Relaxed structures: Fm-3m Pt(110) on Pm-3m Ba3SnO(110)

4 cells of Pt(110) on 1 of Ba3SnO(110), with [1-10] along [001]; the film is strained by −2.3% and −2.3% in the plane and +4.3% along its normal. The learned potential PET-MAD placed the film on the substrate, for up to three pairs of terminations. DFT then relaxed up to 6 Å on each side of the interface, with the rest of the substrate held and the rest of the film rigid, and the same atoms of each slab alone.

The interface (Ba9O3Pt36Sn3), relaxed in r2SCAN+rVV10:
51
Lattice="5.4378 0 0 0 7.6901 0 0 0 38.4" pbc="T T F"
Ba 2.715 6.254 7.328
Ba 5.433 3.695 8.677
O 2.717 4.202 8.774
Sn 5.436 7.58 8.993
Ba 2.719 1.771 10.544
Ba 2.719 5.558 10.96
Ba 0 0 12.668
O 2.719 0 12.668
Sn 0 3.845 12.668
Ba 2.813 5.394 14.394
Ba 2.557 1.713 15.004
O 2.806 3.805 16.188
Sn 5.267 7.672 16.797
Ba 5.227 3.353 17.348
Ba 2.519 5.82 17.803
Pt 1.254 0.806 18.899
Pt 3.92 0.685 18.972
Pt 1.22 4.452 20.031
Pt 3.98 4.461 20.024
Pt 5.327 6.652 20.738
Pt 2.603 2.292 20.778
Pt 5.32 2.308 20.855
Pt 2.605 6.573 20.911
Pt 1.248 0.605 22.415
Pt 3.97 0.606 22.415
Pt 1.261 4.448 22.647
Pt 3.981 4.433 22.644
Pt 2.616 2.468 23.932
Pt 5.336 2.469 23.928
Pt 2.619 6.416 23.929
Pt 5.335 6.425 23.926
Pt 1.256 0.599 25.392
Pt 3.974 0.599 25.392
Pt 1.256 4.444 25.392
Pt 3.974 4.444 25.392
Pt 2.616 2.522 26.826
Pt 5.335 2.522 26.826
Pt 2.616 6.367 26.826
Pt 5.335 6.367 26.826
Pt 1.258 0.6 28.286
Pt 3.977 0.6 28.286
Pt 1.258 4.445 28.286
Pt 3.977 4.445 28.286
Pt 2.62 2.522 29.796
Pt 5.339 2.522 29.796
Pt 2.62 6.367 29.796
Pt 5.339 6.367 29.796
Pt 1.264 0.6 31.08
Pt 3.983 0.6 31.08
Pt 1.264 4.445 31.08
Pt 3.983 4.445 31.08

The strained slab of Fm-3m Pt(110) alone (Pt36), relaxed in r2SCAN+rVV10:
36
Lattice="5.4378 0 0 0 7.6901 0 0 0 25.6" pbc="T T F"
Pt 1.27 0.581 7.176
Pt 3.989 0.581 7.176
Pt 1.27 4.427 7.176
Pt 3.989 4.427 7.176
Pt 2.629 2.504 8.455
Pt 5.348 2.504 8.454
Pt 2.629 6.349 8.455
Pt 5.348 6.349 8.455
Pt 1.268 0.581 9.948
Pt 3.987 0.581 9.948
Pt 1.268 4.426 9.948
Pt 3.987 4.426 9.948
Pt 2.627 2.503 11.376
Pt 5.346 2.503 11.376
Pt 2.627 6.348 11.376
Pt 5.346 6.348 11.376
Pt 1.267 0.581 12.803
Pt 3.986 0.581 12.803
Pt 1.267 4.426 12.803
Pt 3.986 4.426 12.803
Pt 2.628 2.504 14.237
Pt 5.346 2.504 14.237
Pt 2.628 6.349 14.237
Pt 5.346 6.349 14.237
Pt 1.27 0.583 15.697
Pt 3.989 0.583 15.697
Pt 1.27 4.428 15.697
Pt 3.989 4.428 15.697
Pt 2.632 2.505 17.207
Pt 5.35 2.505 17.207
Pt 2.632 6.35 17.207
Pt 5.35 6.35 17.207
Pt 1.276 0.582 18.49
Pt 3.995 0.582 18.49
Pt 1.276 4.427 18.49
Pt 3.995 4.427 18.49
